Relaxed structures: amorphous SiO2/HfO2 with an oxide layer of 75% W and 25% Ta

Each slab has the added oxide between SiO2 below and HfO2 above. Learned potentials melted, quenched and relaxed it. DFT then relaxed only its middle, for up to 12 steps.

A slab (Hf24O119Si24Ta2W6), relaxed in r2SCAN:
175
Lattice="10.5 0 0 0 10.5 0 0 0 31" pbc="T T F"
O 0.84 8.941 5.441
O 9.098 7.178 5.684
O 3.725 9.862 5.705
O 5.346 7.885 5.761
O 8.989 4.465 5.946
O 6.382 10.398 5.895
O 1.665 0.791 6.008
O 8.192 1.866 6.101
O 4.191 5.452 6.137
Si 2.143 9.735 6.146
O 2.261 3.598 6.173
O 6.791 5.821 6.161
Si 9.937 8.491 6.22
Si 5.168 9.394 6.328
O 8.937 9.77 6.31
Si 8.383 5.905 6.431
Si 7.77 0.373 6.609
Si 5.375 6.476 6.559
Si 1.586 2.216 6.77
Si 9.028 3.075 6.798
O 0.037 2.566 6.976
Si 2.922 4.879 6.965
O 1.899 6.135 7.203
O 2.336 8.826 7.507
O 10.449 7.977 7.675
Si 1.474 7.513 7.983
O 5.347 9.317 7.957
O 8.534 5.994 8.056
O 7.542 0.557 8.205
O 2.355 1.893 8.157
O 5.153 6.781 8.156
O 8.458 3.424 8.296
O 3.437 4.273 8.395
Si 5.214 8.133 9.071
Si 2.932 2.97 9.21
Si 8.52 4.809 9.166
O 1.322 7.377 9.59
Si 7.715 0.541 9.803
O 3.827 8.2 9.848
O 4.157 2.236 9.949
O 9.892 4.851 10.032
O 1.738 3.51 10.144
O 7.223 4.774 10.141
O 6.404 8.173 10.173
O 8.908 9.953 10.218
O 6.174 0.456 10.326
O 8.455 1.651 10.824
Si 4.807 1.091 10.887
Si 0.66 4.417 10.958
O 3.697 10.447 11.118
Si 1.136 7.324 11.196
Si 3.605 8.855 11.31
Si 9.532 0.496 11.366
O 0.563 1.062 11.461
O 1.35 5.766 11.534
Si 6.541 4.867 11.601
O 4.991 4.361 11.703
Si 6.264 7.921 11.784
O 2.219 8.326 11.856
O 10.326 7.873 12.007
O 6.632 6.395 12.058
O 0.26 3.535 12.229
O 5.088 1.798 12.309
O 4.761 8.269 12.263
O 7.326 3.982 12.724
O 7.163 8.864 12.724
Si 4.455 3.227 12.764
O 9.466 10.239 12.797
O 2.847 3.176 12.853
W 1.292 2.052 12.965
Si 10.154 8.857 13.309
O 2.301 0.641 13.628
O 8.105 1.875 14.058
O 5.187 3.473 14.192
Si 7.53 8.564 14.274
O 0.928 9.154 14.258
O 0.385 2.17 14.393
W 7.071 3.176 14.398
O 9.099 8.221 14.358
O 6.866 7.111 14.679
O 7.135 9.816 15.237
O 7.83 4.488 15.375
W 1.758 10.382 15.483
O 6.362 1.935 15.952
O 2.654 1.367 16.064
W 7.188 6.201 16.304
O 0.374 0.37 16.495
O 4.88 9.802 16.52
O 2.515 9.215 16.593
W 6.37 0.293 16.681
O 1.256 3.848 16.94
O 5.905 5.218 17.079
O 6.675 7.768 17.09
O 8.612 6.228 17.317
O 0.981 6.482 17.575
Hf 1.394 1.9 17.687
O 7.746 0.055 17.823
O 3.561 5.324 17.937
W 1.833 5.006 18.203
O 9.459 8.816 18.334
O 5.372 0.705 18.39
Hf 3.807 9.718 18.354
O 2.604 0.772 18.746
O 10.311 1.585 18.842
Hf 7.721 7.813 18.835
Ta 5.308 5.04 19.037
O 5.6 3.302 19.18
Hf 0.418 7.675 19.189
O 1.898 3.35 19.295
O 2.362 8.532 19.349
O 5.605 8.478 19.269
Hf 9.104 0.234 19.398
O 6.885 5.944 19.657
O 1.457 5.869 19.901
O 9.228 6.755 19.88
O 7.602 1.831 19.974
Hf 5.481 1.484 20.265
O 4.24 5.357 20.517
O 7.849 9.188 20.453
O 0.151 9.37 20.497
O 4.123 10.24 20.527
O 4.06 2.471 21.145
Hf 2.195 2.425 21.192
Hf 5.626 8.883 21.206
O 9.354 4.029 21.267
Hf 2.38 9.288 21.288
Hf 8.157 5.849 21.461
O 9.252 0.826 21.596
Ta 8.3 2.564 21.591
Hf 2.692 6.015 21.558
O 3.909 7.862 21.627
O 6.255 0.414 21.89
O 1.639 0.594 21.939
O 6.886 3.883 21.944
O 1.726 4.152 22.003
O 6.657 7.331 21.998
O 1.429 7.575 21.974
Hf 9.24 9.131 21.957
O 9.314 7.277 22.288
O 2.663 2.261 23.618
O 7.911 2.272 23.61
O 2.665 5.767 23.616
O 7.915 5.758 23.609
O 2.661 9.263 23.617
O 7.909 9.26 23.609
O 0.137 2.265 23.804
O 5.385 2.265 23.804
O 0.14 5.766 23.809
O 5.388 5.764 23.802
O 0.135 9.265 23.803
O 5.384 9.265 23.805
Hf 1.254 0.515 24.1
Hf 6.501 0.515 24.092
Hf 1.257 4.015 24.1
Hf 6.508 4.014 24.095
Hf 1.256 7.516 24.102
Hf 6.504 7.515 24.092
Hf 3.923 2.263 25.2
Hf 9.17 2.264 25.193
Hf 3.925 5.763 25.198
Hf 9.169 5.762 25.195
Hf 3.919 9.263 25.201
Hf 9.168 9.263 25.193
O 2.628 0.513 25.572
O 5.071 0.514 25.624
O 7.878 0.516 25.558
O 10.318 0.514 25.622
O 2.634 4.016 25.57
O 5.075 4.013 25.622
O 7.881 4.016 25.57
O 10.322 4.012 25.624
O 2.631 7.516 25.573
O 5.073 7.513 25.621
O 7.879 7.512 25.561
O 10.32 7.516 25.625

A slab (Hf24O119Si24Ta2W6), relaxed in r2SCAN:
175
Lattice="10.5 0 0 0 10.5 0 0 0 31" pbc="T T F"
O 9.739 0.756 5.493
O 1.187 9.284 5.622
O 9.006 8.667 5.82
O 8.738 3.546 5.919
O 8.251 6.157 5.904
Si 10.173 9.781 6.079
O 3.973 8.956 6.222
O 6.047 0.08 6.338
O 2.245 6.961 6.279
Si 9.345 2.083 6.403
O 5.645 2.652 6.429
O 3.972 4.904 6.428
O 6.487 8.022 6.491
Si 2.411 8.58 6.494
Si 8.047 7.609 6.618
Si 8.325 4.835 6.841
O 3.032 2.526 6.947
Si 5.438 9.182 6.897
Si 6.451 1.424 7.141
O 0.265 2.458 7.069
Si 4.377 3.445 7.061
Si 2.793 5.747 7.208
O 8.058 1.578 7.264
Si 1.647 2.975 7.702
O 1.712 4.614 7.679
O 6.914 4.845 7.688
O 10.213 9.863 7.7
O 9.506 5.06 7.954
O 2.159 9.079 8.03
O 8.411 7.379 8.226
O 3.34 6.514 8.52
O 5.422 9.258 8.54
O 4.755 3.789 8.621
O 0.404 7.352 8.623
Si 0.667 8.96 8.644
O 5.941 1.275 8.674
Si 9.608 6.411 8.852
O 1.731 2.239 9.131
Si 6.05 4.673 9.069
Si 5.456 10.478 9.603
O 5.431 5.919 9.885
Si 3.787 6.051 9.988
O 6.929 3.759 10.05
O 3.015 4.671 10.248
O 3.992 0.222 10.307
O 0.427 9.099 10.26
Si 2.195 3.292 10.414
O 9.55 6.537 10.466
O 6.382 9.998 10.833
O 0.856 3.883 11.089
Si 9.953 8.054 11.097
O 8.568 8.871 11.135
O 3.456 7.125 11.151
O 3.157 2.439 11.369
O 8.962 3.15 11.443
Si 7.393 3.368 11.531
Si 3.456 0.883 11.685
O 6.722 2.038 12.159
Si 10.272 3.606 12.233
O 2.054 0.369 12.341
W 7.075 8.913 12.273
O 7.036 4.592 12.531
Si 4.111 7.205 12.639
O 10.45 7.691 12.587
O 5.317 8.288 12.636
O 4.576 0.767 12.856
O 4.746 5.765 12.939
O 0.287 2.367 13.098
O 9.886 4.892 13.188
O 7.891 7.447 13.163
Si 5.67 1.821 13.38
O 7.418 10.105 13.421
Si 1.335 1.215 13.54
Si 5.754 4.694 13.508
O 4.995 3.281 13.611
O 3.032 7.484 13.808
Ta 9.565 6.599 13.915
O 2.479 2.074 14.348
O 2.291 4.88 14.293
O 0.521 0.272 14.521
O 6.299 1.432 14.828
O 6.342 5.038 14.969
O 0.538 6.818 14.982
W 2.287 3.537 15.499
W 2.471 6.759 15.479
O 8.442 6.492 15.64
O 4.091 6.319 16.137
Ta 0.001 0.315 16.379
W 6.425 0.462 16.424
O 8.833 1.222 16.431
O 2.372 8.285 16.366
O 9.988 9.083 16.407
O 0.923 2.831 16.463
O 3.756 3.445 16.472
W 7.263 5.24 16.547
O 7.245 9.371 16.481
O 4.759 10.421 16.618
O 1.921 5.275 16.679
O 8.298 3.881 16.809
O 1.907 0.523 16.958
Hf 8.617 8.152 17.527
O 5.797 4.823 17.582
O 6.692 1.483 17.819
Hf 3.17 9.603 17.924
Hf 3.684 5.106 17.963
O 7.473 6.498 17.986
O 10.237 7.027 18.113
O 10.373 0.796 18.358
Hf 8.816 2.244 18.385
Hf 1.648 1.977 18.504
O 2.755 6.817 18.695
O 10.483 3.238 19.01
O 1.516 9.095 19.005
O 3.17 0.765 19.143
O 2.947 3.535 19.092
O 8.338 9.082 19.149
O 4.591 9.2 19.245
W 1.022 7.038 19.359
O 7.694 3.873 19.457
Hf 6.634 5.547 19.744
O 4.646 5.327 19.776
O 8.312 1.456 20.128
O 0.851 5.427 20.058
O 1.139 1.622 20.58
Hf 4.388 0.006 20.709
Hf 0.817 10.043 20.712
O 5.152 1.933 20.777
O 7.358 6.999 20.753
O 0.412 7.914 20.784
Hf 0.655 3.574 20.994
Hf 4.223 3.672 20.976
Hf 7.814 8.883 21.08
Hf 7.623 2.887 21.236
O 6.132 4.388 21.542
O 6.149 9.857 21.546
O 9.329 3.992 21.611
O 9.51 9.888 21.619
O 2.613 9.97 21.571
O 2.473 4.226 21.68
O 0.749 3.212 23.271
O 4.274 3.213 23.273
O 7.762 3.21 23.276
O 0.764 8.463 23.269
O 4.284 8.464 23.266
O 7.774 8.461 23.271
O 0.765 0.49 23.462
O 4.269 0.491 23.46
O 7.768 0.491 23.469
O 0.766 5.738 23.469
O 4.272 5.739 23.47
O 7.768 5.741 23.475
Hf 2.518 9.881 23.746
Hf 2.516 4.632 23.753
Hf 6.019 4.626 23.762
Hf 9.513 4.625 23.759
Hf 6.02 9.877 23.75
Hf 9.515 9.876 23.752
Hf 0.761 1.963 24.854
Hf 4.266 1.962 24.855
Hf 7.764 1.963 24.861
Hf 0.77 7.215 24.855
Hf 4.274 7.217 24.854
Hf 7.772 7.217 24.861
O 2.508 3.262 25.221
O 6.013 3.26 25.239
O 9.507 3.26 25.237
O 2.525 8.515 25.218
O 6.024 8.513 25.229
O 9.52 8.512 25.232
O 2.515 0.822 25.272
O 6.011 0.817 25.277
O 9.516 0.817 25.279
O 2.521 6.075 25.278
O 6.019 6.071 25.286
O 9.523 6.07 25.283

A slab (Hf24O119Si24Ta2W6), relaxed in r2SCAN:
175
Lattice="10.5 0 0 0 10.5 0 0 0 30" pbc="T T F"
O 0.157 7.94 5.031
O 8.508 2.124 5.063
O 2.84 7.321 5.113
O 8 7.351 5.074
O 0.565 1.267 5.218
O 2.162 9.77 5.227
O 5.884 2.443 5.303
O 5.411 6.386 5.278
O 3.276 1.653 5.434
O 7.429 4.682 5.431
O 9.048 9.944 5.429
Si 1.643 8.293 5.61
Si 9.534 1 5.696
Si 7.337 3.072 5.737
Si 6.974 6.236 5.75
Si 9.2 8.319 5.68
Si 1.981 0.748 5.843
Si 3.934 6.487 5.973
O 3.195 5.057 6.198
Si 4.66 1.943 6.253
O 4.979 0.571 7.068
O 1.437 8.235 7.207
O 9.583 1.3 7.3
O 7.467 2.858 7.345
O 4.41 3.12 7.342
O 9.196 7.953 7.283
O 7.012 6.582 7.351
O 4.149 7.168 7.414
O 1.915 0.639 7.488
Si 3.121 4.091 7.486
O 1.792 3.168 7.618
O 7.395 0.229 7.915
Si 8.22 1.629 8.103
Si 5.835 0.018 8.321
Si 8.152 7.243 8.311
Si 1.863 1.843 8.58
O 5.427 9.008 8.684
O 3.154 4.943 8.843
Si 1.469 8.33 8.795
Si 4.348 7.812 8.867
O 8.873 6.026 9.043
O 2.992 8.572 9.308
O 1.012 6.884 9.382
O 7.736 8.262 9.497
O 0.552 9.441 9.543
O 5.761 1.005 9.619
O 0.606 1.666 9.55
O 3.133 1.922 9.583
O 8.496 1.82 9.679
O 9.931 3.911 9.816
O 4.677 6.629 9.977
Si 9.89 2.389 10.285
Si 3.678 5.342 10.313
Si 9.185 5.207 10.368
O 4.205 3.937 10.975
Si 1.082 6.644 10.993
Si 7.746 8.779 11.033
Si 3.521 2.438 11.085
Si 5.961 0.777 11.205
O 7.822 4.97 11.213
Si 0.282 9.44 11.163
O 2.464 5.857 11.275
O 10.23 5.862 11.422
O 9.159 9.501 11.364
O 6.473 9.742 11.36
O 0.946 8.073 11.716
O 4.56 1.371 11.774
O 10.035 2.242 11.889
O 0.994 0.125 11.965
O 2.188 2.488 11.986
O 7.564 7.498 12
O 7.103 1.577 12.094
Si 0.93 1.629 12.581
W 7.34 5.856 12.852
O 5.664 5.758 13.035
O 7.798 4.024 13.552
W 7.47 2.296 13.766
O 2.016 8.433 14.064
O 0.882 1.714 14.152
O 8.059 6.432 14.405
O 8.787 1.636 14.704
O 6.042 2.115 14.739
O 0.118 6.705 14.685
O 2.972 5.965 15.12
W 1.745 7.434 15.401
O 8.388 8.804 15.515
W 9.153 7.313 15.797
Hf 0.07 2.406 15.897
O 1.616 3.64 16.142
O 9.439 3.903 16.461
O 6.666 4.145 16.452
O 2.923 8.489 16.454
O 5.236 0.289 16.572
W 2.88 4.867 16.636
O 4.088 3.479 16.662
O 0.246 8.055 16.673
Hf 5.707 2.292 16.957
O 8.359 6.368 17.104
O 1.455 6.002 17.21
Ta 3.968 9.755 17.447
O 0.217 1.458 17.537
O 7.602 2.249 17.732
Ta 8.015 4.346 17.655
O 3.924 5.791 17.843
O 3.022 0.637 18.093
Hf 0.554 7.248 18.76
O 4.857 8.798 18.787
O 5.362 2.027 18.963
O 2.232 8.465 19.135
O 9.549 8.487 19.129
O 6.759 4.458 19.154
O 2.088 3.2 19.306
O 9.772 5.668 19.299
Hf 0.319 1.996 19.441
O 9.138 3.354 19.395
Hf 3.819 6.923 19.552
Hf 7.451 1.883 19.762
O 1.936 6.092 19.792
Hf 3.567 1.706 19.871
O 6.98 10.462 20.149
O 9.292 0.869 20.185
O 5.787 6.946 20.201
O 1.623 0.771 20.355
O 4.101 0.037 20.797
O 4.054 5.294 20.796
Hf 5.708 9.046 20.799
Hf 9.042 9.418 20.759
Hf 2.2 4.449 20.946
W 9.477 4.749 20.901
Hf 6.09 5.039 20.939
Hf 2.225 9.471 20.937
O 0.303 3.183 21.284
O 7.989 5.667 21.326
O 3.688 2.912 21.416
O 7.256 3.056 21.359
O 3.789 8.118 21.362
O 0.413 8.609 21.35
O 7.498 8.35 21.458
O 0.352 5.609 21.593
O 2.169 4.236 23.033
O 5.666 4.243 23.031
O 9.168 4.237 23.028
O 2.17 9.485 23.032
O 5.668 9.492 23.029
O 9.165 9.488 23.029
O 2.167 1.707 23.225
O 5.667 1.715 23.223
O 9.168 1.71 23.225
O 2.167 6.957 23.226
O 5.667 6.965 23.229
O 9.167 6.96 23.22
Hf 0.418 2.824 23.514
Hf 3.916 2.828 23.514
Hf 7.418 2.829 23.512
Hf 0.418 8.074 23.511
Hf 3.916 8.077 23.516
Hf 7.418 8.079 23.512
Hf 2.167 0.238 24.616
Hf 5.667 0.242 24.613
Hf 9.166 0.239 24.614
Hf 2.167 5.488 24.618
Hf 5.666 5.491 24.617
Hf 9.167 5.49 24.612
O 0.417 1.386 25.044
O 3.916 1.387 25.04
O 7.416 1.389 25.038
O 0.417 4.194 24.986
O 3.918 4.196 24.989
O 7.417 4.196 24.985
O 0.414 6.637 25.041
O 3.915 6.637 25.044
O 7.42 6.639 25.039
O 0.415 9.444 24.983
O 3.918 9.446 24.989
O 7.417 9.447 24.987

A slab (Hf24O119Si24Ta2W6), relaxed in r2SCAN:
175
Lattice="10.5 0 0 0 10.5 0 0 0 31" pbc="T T F"
O 2.934 7.616 5.308
O 2.021 5.082 5.462
O 2.283 10.496 5.676
O 10.009 3.853 5.827
O 4.697 5.555 5.866
Si 3.159 6.142 5.992
O 1.854 2.555 6.082
O 7.084 4.106 6.083
Si 2.674 8.983 6.19
Si 1.091 3.98 6.26
O 6.705 0.15 6.441
O 4.266 1.364 6.648
O 9.384 10.019 6.637
Si 2.622 1.268 6.66
Si 8.585 3.684 6.673
Si 6.032 5.204 6.756
O 4.204 9.258 6.767
Si 5.177 0.056 7.047
O 8.49 2.088 7.017
O 6.965 6.523 7.01
O 1.292 8.655 7.022
Si 8.154 0.487 7.168
O 9.471 7.399 7.24
Si 10.236 8.835 7.433
O 2.877 6.383 7.579
O 1.141 4.42 7.826
O 8.774 4.814 7.854
Si 8.352 6.4 7.872
O 2.164 1.002 8.22
O 5.543 4.683 8.23
Si 2.068 5.465 8.643
O 5.476 10.496 8.61
O 8.065 0.122 8.746
O 10.206 9.215 9.013
O 8.38 7.07 9.376
O 3.237 4.675 9.496
O 1.245 6.413 9.618
Si 4.859 4.733 9.701
Si 2.199 1.11 9.84
Si 5.023 0.291 10.114
Si 9.262 8.292 10.062
O 3.787 1.375 10.193
Si 7.926 0.263 10.336
O 1.089 2.154 10.423
O 5.296 6.075 10.538
O 5.443 3.482 10.585
O 1.898 10.19 10.583
O 6.429 0.723 10.814
O 9.079 1.264 10.787
O 8.233 9.262 10.848
O 4.428 9.414 10.751
O 9.537 3.766 11.188
Si 1.147 6.913 11.151
O 10.255 7.721 11.202
Si 10.203 2.278 11.306
Si 2.974 9.342 11.463
O 2.403 7.846 11.602
O 7.582 5.677 11.849
Si 5.98 6.025 12.025
O 1.088 5.62 12.111
Si 5.746 3.305 12.194
Si 8.472 4.376 12.275
O 7.349 3.207 12.523
O 5.303 4.748 12.812
O 10.444 1.907 12.871
O 4.875 2.107 12.857
O 5.671 7.312 12.932
O 3.198 10.118 12.897
O 9.447 4.812 13.525
O 8.235 8.148 13.498
Si 0.399 5.557 13.581
O 7.347 0.769 13.868
O 2.276 2.254 13.897
Ta 3.694 1.096 13.974
O 0.193 7.135 13.966
O 0.045 9.824 13.989
Ta 0.672 1.066 14.436
O 1.454 4.99 14.641
Si 5.537 7.45 14.562
W 9.48 8.402 14.595
O 5.863 9.024 14.926
O 4.055 7.027 15.017
W 6.705 0.159 15.31
O 2.301 0.318 15.377
O 5.008 1.02 15.377
O 6.637 6.583 15.358
O 8.449 9.602 15.769
O 10.153 1.318 15.89
Hf 2.69 5.876 15.87
O 4.221 4.255 16.057
O 9.325 7.283 16.142
O 1.604 7.267 16.641
O 7.386 1.082 16.717
O 10.166 3.807 16.837
Hf 7.698 6.413 17.01
O 6.979 4.452 17.138
O 0.471 9.637 17.328
Hf 2.167 0.158 17.494
Hf 9.127 0.236 17.509
O 2.049 2.178 17.53
W 5.255 4.089 17.492
O 2.031 4.848 17.579
O 3.743 9.666 17.927
W 0.898 3.534 17.974
Hf 0.217 7.646 17.981
O 6.916 7.878 18.068
O 5.028 2.562 18.422
O 9.242 6.176 18.414
O 4.778 5.463 18.463
O 10.165 1.679 18.684
O 9.086 8.956 18.689
O 7.94 0.716 19.19
O 2.099 0.215 19.644
O 1.327 7.441 19.6
O 8.199 3.474 19.688
O 0.301 4.175 19.663
W 7.752 8.049 19.796
Hf 3.814 9.398 19.914
O 3.099 3.978 20.015
W 8.851 1.906 20.149
O 7.089 6.329 20.088
O 4.653 7.662 20.077
Hf 4.424 2.444 20.44
Hf 8.982 5.343 20.385
Hf 4.524 5.815 20.642
O 4.901 0.367 20.661
O 9.245 7.382 20.738
O 5.593 4.056 20.815
O 7.083 9.244 20.879
O 10.434 2.046 21.31
Hf 1.568 4.09 21.323
O 0.083 9.339 21.316
Hf 1.212 0.345 21.479
Hf 0.893 7.562 21.538
O 2.688 5.807 21.644
O 7.935 1.457 21.699
O 2.604 2.204 21.661
O 2.747 9.022 21.696
O 0.047 5.573 21.802
O 8.04 4.789 22.055
O 5.23 2.158 22.287
O 5.12 6.054 22.611
Hf 6.146 0.338 22.657
Hf 6.238 4.074 22.886
O 7.707 7.459 23.153
O 2.104 0.238 23.304
O 5.632 8.93 23.305
O 10.115 0.213 23.427
O 1.74 4.094 23.429
O 1.958 7.354 23.444
Hf 3.316 2.102 23.566
Hf 8.922 1.959 23.718
O 4.364 3.92 23.718
Hf 3.259 5.714 23.743
Hf 8.955 5.782 23.683
O 10.001 7.572 23.681
Hf 3.547 9.138 23.752
O 7.157 2.74 23.946
O 9.61 3.877 23.923
O 4.543 0.562 23.99
O 7.615 0.375 24.087
Hf 8.618 9.081 24.089
O 7.046 5.294 24.463
Hf 6.172 7.158 24.542
O 4.177 7.305 24.804
Hf 0.923 0.311 25.017
Hf 0.747 3.926 25.123
Hf 0.862 7.464 25.142
O 2.135 2.143 25.229
O 10.131 1.961 25.411
O 2.216 9.19 25.382
O 2.128 5.569 25.452
O 10.151 5.752 25.464
O 7.448 8.285 25.494
O 10.189 9.222 25.567

A slab (Hf24O119Si24Ta2W6), relaxed in r2SCAN:
175
Lattice="10.5 0 0 0 10.5 0 0 0 31" pbc="T T F"
O 0.076 7.246 5.367
O 2.615 6.814 5.543
O 3.907 4.44 5.947
O 7.717 6.801 5.896
O 5.443 2.107 6.033
O 1.752 9.341 6.008
O 6.523 4.466 6.084
Si 1.427 7.761 6.118
O 3.986 0.092 6.193
O 5.176 6.732 6.185
Si 9.23 7.217 6.296
Si 3.738 6.014 6.375
O 6.92 10.473 6.379
Si 5.208 3.607 6.51
O 9.103 8.836 6.482
Si 5.449 0.635 6.713
Si 6.545 5.991 6.652
Si 2.524 10.424 6.94
Si 8.323 10.082 7.149
O 1.488 1.186 7.166
O 9.539 5.99 7.34
O 9.348 0.839 7.351
O 10.342 3.313 7.38
O 1.266 7.563 7.735
Si 0.108 1.765 7.861
O 3.376 6.123 7.96
O 5.057 3.62 8.127
Si 10.142 4.735 8.161
O 5.37 0.556 8.332
O 6.45 5.825 8.303
O 2.964 9.984 8.459
O 7.96 9.428 8.576
Si 2.001 6.512 8.731
O 1.083 5.178 8.771
Si 5.653 4.68 9.19
Si 4.172 0.146 9.338
O 0.201 1.731 9.49
O 9.187 4.574 9.481
Si 8.147 8.723 10.015
O 3.642 1.5 10.051
O 2.337 7.196 10.131
O 4.419 5.166 10.161
O 6.547 3.838 10.291
O 9.85 8.603 10.251
O 7.523 7.383 10.468
O 4.814 9.684 10.46
O 7.767 10.018 11.04
Si 0.242 1.985 11.089
Si 9.49 4.798 11.056
O 10.448 3.535 11.462
O 10.114 6.211 11.477
Si 3.245 1.782 11.587
Si 10.176 7.83 11.637
O 1.661 1.609 11.739
Si 4.102 4.83 11.717
Si 2.521 7.309 11.729
O 9.708 1.033 11.914
Si 6.749 4.13 11.863
O 3.674 3.286 11.975
Si 4.534 9.643 12.044
O 8.228 4.669 12.08
Si 8.79 10.224 12.231
O 2.975 5.841 12.271
O 1.158 7.928 12.293
O 3.592 8.374 12.255
O 3.957 0.611 12.486
O 5.543 5.006 12.485
O 9.393 8.801 12.736
O 6.739 2.75 12.822
O 5.768 9.324 13.058
O 8.087 0.281 13.646
Ta 7.688 1.97 14.194
Si 5.863 8.555 14.452
O 7.313 7.809 14.601
O 9.145 3.051 14.874
O 4.648 7.632 14.977
O 2.45 3.168 15.11
O 10.364 8.066 15.337
O 8.826 5.872 15.546
O 6.663 1.707 15.667
O 2.499 9.393 15.656
O 5.739 9.625 15.731
W 8.554 7.972 15.98
W 9.486 4.371 16.139
O 8.185 9.688 16.217
O 0.053 0.103 16.275
O 0.67 4.733 16.419
W 0.951 9.086 16.525
Hf 4.128 8.588 16.632
W 2.339 3.244 16.798
O 3.529 1.778 17.038
Hf 6.689 0.318 17.192
O 0.769 2.437 17.347
O 3.116 4.859 17.301
O 2.118 7.475 17.319
O 7.651 7.372 17.397
O 8.606 3.998 17.639
O 9.876 8.24 17.646
O 4.624 7.012 17.768
O 8.416 1.21 17.895
O 4.828 10.271 17.942
O 1.417 9.803 18.194
Hf 10.349 0.924 18.255
O 5.937 1.985 18.416
W 3.042 6.373 18.524
W 4.141 1.486 18.86
O 2.854 2.915 18.926
Ta 8.714 7.822 19.217
O 7.552 9.375 19.192
Hf 7.926 2.792 19.281
O 1.633 5.519 19.576
O 7.981 6.142 19.556
O 3.162 7.907 19.708
O 3.206 0.316 19.795
O 9.751 2.34 19.818
O 4.092 5.568 19.967
O 0.048 10.487 20.023
O 0.076 7.773 20.059
Hf 1.697 9.288 20.37
O 7.23 1.253 20.496
O 4.535 2.504 20.646
Hf 2.87 3.88 20.723
O 7.193 3.768 20.882
O 8.33 7.997 21.207
Hf 7.234 9.722 21.254
O 1.434 2.815 21.373
O 5.774 7.899 21.358
Hf 7.274 6.157 21.471
Hf 0.541 6.426 21.5
Hf 4.025 6.969 21.544
Hf 0.141 1.316 21.565
Hf 6.195 2.218 21.823
O 1.989 7.85 21.824
O 1.667 0.046 21.966
O 2.202 5.331 22.049
O 9.176 5.544 22.025
O 8.91 0.144 22.1
O 5.662 0.214 22.079
O 5.421 5.414 22.095
O 0.253 1.434 23.689
O 3.744 1.433 23.689
O 7.25 1.429 23.687
O 0.256 6.681 23.67
O 3.739 6.682 23.672
O 7.25 6.675 23.668
O 7.251 4.147 23.873
O 0.252 4.152 23.882
O 3.751 4.152 23.882
O 0.254 9.406 23.872
O 3.75 9.406 23.872
O 7.251 9.402 23.866
Hf 2.002 0.025 24.17
Hf 5.502 0.019 24.164
Hf 9.003 0.019 24.165
Hf 2.001 5.269 24.161
Hf 5.502 5.263 24.156
Hf 9.001 5.263 24.156
Hf 0.251 2.682 25.276
Hf 3.751 2.683 25.276
Hf 7.251 2.68 25.273
Hf 0.253 7.929 25.257
Hf 3.75 7.931 25.257
Hf 7.252 7.928 25.252
O 5.502 1.384 25.642
O 9.001 1.382 25.644
O 2 6.636 25.635
O 5.5 6.635 25.622
O 9.003 6.632 25.624
O 2 1.387 25.652
O 2.001 3.831 25.695
O 5.504 3.829 25.695
O 8.998 3.827 25.694
O 2.002 9.079 25.689
O 5.503 9.075 25.684
O 9 9.072 25.682
